Relaxed structures: I4/mmm RbAgO(100) on I41/amd YPO4(110)

1 cell of RbAgO(100) on 2 of YPO4(110), with [001] along [1-1-1]; the film is strained by +4.7% and −2.5% in the plane and −1.1% along its normal. The learned potential PET-MAD placed the film on the substrate, for up to three pairs of terminations. DFT then relaxed up to 6 Å on each side of the interface, with the rest of the substrate held and the rest of the film rigid, and the same atoms of each slab alone.

The interface (16 Ag, 80 O, 16 P, 16 Rb and 16 Y atoms), relaxed in r2SCAN+rVV10:
144
Lattice="5.7099 0 0 0.641 10.2332 0 0 0 53.76" pbc="T T F"
O 4.504 1.251 6.747
O 4.395 3.855 6.736
O 1.969 6.368 6.747
O 1.86 8.972 6.736
P 4.443 2.556 7.539
P 1.909 7.673 7.539
Y 6.027 5.115 7.743
Y 3.492 10.232 7.743
O 3.165 2.28 8.43
O 5.712 2.838 8.442
O 0.631 7.397 8.43
O 3.177 7.955 8.442
O 1.24 0.347 9.253
O 1.929 4.772 9.258
O 4.415 5.463 9.253
O 5.104 9.889 9.258
P 5.708 0.001 10.099
Y 1.588 2.558 10.07
P 3.174 5.117 10.099
Y 4.763 7.675 10.07
O 5.502 1.264 10.948
O 3.384 3.852 10.944
O 2.968 6.381 10.948
O 0.85 8.969 10.944
O 2.641 1.261 11.665
O 0.535 3.855 11.666
O 5.817 6.378 11.665
O 3.71 8.971 11.666
P 2.855 0 12.522
Y 4.443 2.558 12.522
P 0.321 5.117 12.522
Y 1.908 7.675 12.522
O 4.082 0.364 13.373
O 4.803 4.753 13.373
O 1.548 5.481 13.373
O 2.268 9.869 13.373
O 0.36 2.194 14.097
O 2.815 2.922 14.097
O 3.536 7.311 14.097
O 5.991 8.039 14.097
Y 0 0 14.948
P 1.588 2.558 14.948
Y 3.175 5.117 14.948
P 4.763 7.675 14.948
O 1.806 1.297 15.799
O 1.369 3.82 15.799
O 4.982 6.413 15.799
O 4.545 8.936 15.799
O 4.661 1.297 16.522
O 4.224 3.82 16.522
O 2.127 6.413 16.522
O 1.69 8.936 16.522
Y 2.855 0 17.373
P 4.443 2.558 17.373
Y 0.321 5.117 17.373
P 1.908 7.675 17.373
O 3.215 2.194 18.224
O 5.67 2.922 18.224
O 0.681 7.311 18.224
O 3.136 8.039 18.224
O 1.228 0.364 18.948
O 1.948 4.753 18.948
O 4.403 5.481 18.948
O 5.123 9.869 18.948
P 0 0 19.799
Y 1.588 2.558 19.799
P 3.175 5.117 19.799
Y 4.763 7.675 19.799
O 0.868 8.963 20.644
O 5.488 1.259 20.662
O 3.388 3.852 20.651
O 2.966 6.38 20.653
O 2.636 1.278 21.373
O 0.539 3.835 21.401
O 5.824 6.364 21.363
O 3.724 8.978 21.373
P 2.849 0.01 22.21
P 6.016 5.11 22.239
Y 1.936 7.653 22.229
Y 4.41 2.585 22.269
O 4.057 0.383 23.086
O 4.755 4.755 23.052
O 1.536 5.478 23.097
O 2.258 9.878 23.052
O 5.977 8.102 23.652
O 0.312 2.189 23.829
O 2.818 2.819 24.044
O 3.491 7.431 23.977
Y 6.343 10.218 24.509
Y 3.131 5.145 24.711
P 4.875 7.658 24.679
P 1.489 2.519 24.823
O 5.204 6.324 25.3
O 1.243 3.773 25.636
O 1.506 1.226 25.677
O 4.907 8.863 25.651
O 2.904 5.71 26.712
Rb 0.396 5.539 27.611
Ag 3.353 4.066 27.877
Ag 3.303 7.319 27.907
Rb 0.867 2.031 28.777
O 3.8 2.619 29.214
Rb 0.655 8.996 29.151
O 3.571 8.711 29.354
Ag 3.778 4.111 30.624
Ag 3.632 7.154 30.678
Rb 3.32 0.589 31.037
O 0.469 0.522 31.205
O 3.712 5.61 32.013
Rb 0.842 5.619 32.237
Ag 0.58 2.014 32.615
Ag 1.031 9.258 32.618
O 0.682 3.496 34.038
Rb 3.54 3.772 34.038
Rb 3.781 7.5 34.043
O 0.928 7.775 34.04
Ag 0.579 2.02 35.467
Ag 1.032 9.255 35.465
Rb 0.806 5.635 35.883
O 3.661 5.635 36.145
O 0.485 0.52 36.861
Rb 3.34 0.52 37.124
Ag 3.566 4.141 37.545
Ag 3.756 7.131 37.543
Rb 0.605 2.384 38.97
O 3.463 2.658 38.968
O 3.857 8.613 38.966
Rb 1.006 8.888 38.966
Ag 3.567 4.138 40.392
Ag 3.754 7.136 40.394
Rb 3.341 0.519 40.81
O 0.483 0.518 40.98
O 3.656 5.637 41.809
Rb 0.804 5.633 42.158
Ag 0.564 1.994 42.393
Ag 1.043 9.275 42.395
O 0.664 3.44 43.83
O 0.939 7.827 43.831
Rb 3.512 3.756 43.868
Rb 3.805 7.504 43.88
Ag 0.578 2.007 45.285
Ag 1.034 9.268 45.278
O 0.492 0.518 46.67
Rb 3.343 0.517 47.031

The strained slab of I4/mmm RbAgO(100) alone (16 Ag, 16 O and 16 Rb atoms), relaxed in r2SCAN+rVV10:
48
Lattice="5.7099 0 0 0.641 10.2332 0 0 0 34.56" pbc="T T F"
Rb 0.807 5.615 6.71
O 3.664 5.614 7.08
Ag 3.568 4.154 8.496
Ag 3.746 7.075 8.496
O 3.479 2.706 9.934
O 3.823 8.525 9.934
Rb 0.632 2.409 9.963
Rb 0.961 8.819 9.964
Ag 3.572 4.15 11.374
Ag 3.728 7.081 11.374
Rb 3.331 0.498 11.611
O 0.476 0.497 11.981
O 3.649 5.616 12.799
Rb 0.794 5.615 13.01
Ag 0.57 1.993 13.397
Ag 1.021 9.237 13.4
O 0.672 3.475 14.82
Rb 3.53 3.751 14.821
Rb 3.771 7.479 14.825
O 0.918 7.754 14.822
Ag 0.569 1.999 16.249
Ag 1.022 9.234 16.247
Rb 0.796 5.614 16.665
O 3.651 5.614 16.927
O 0.475 0.499 17.643
Rb 3.33 0.499 17.906
Ag 3.556 4.12 18.327
Ag 3.746 7.11 18.325
O 3.453 2.638 19.75
O 3.848 8.592 19.748
Rb 0.996 8.867 19.748
Rb 0.595 2.363 19.752
Ag 3.557 4.117 21.174
Ag 3.744 7.116 21.176
Rb 3.33 0.498 21.593
O 0.473 0.497 21.762
O 3.646 5.616 22.592
Rb 0.794 5.612 22.94
Ag 0.554 1.973 23.175
Ag 1.033 9.254 23.177
O 0.654 3.42 24.612
O 0.929 7.806 24.613
Rb 3.502 3.735 24.651
Rb 3.795 7.483 24.662
Ag 0.568 1.987 26.067
Ag 1.024 9.248 26.06
O 0.482 0.497 27.452
Rb 3.333 0.496 27.813
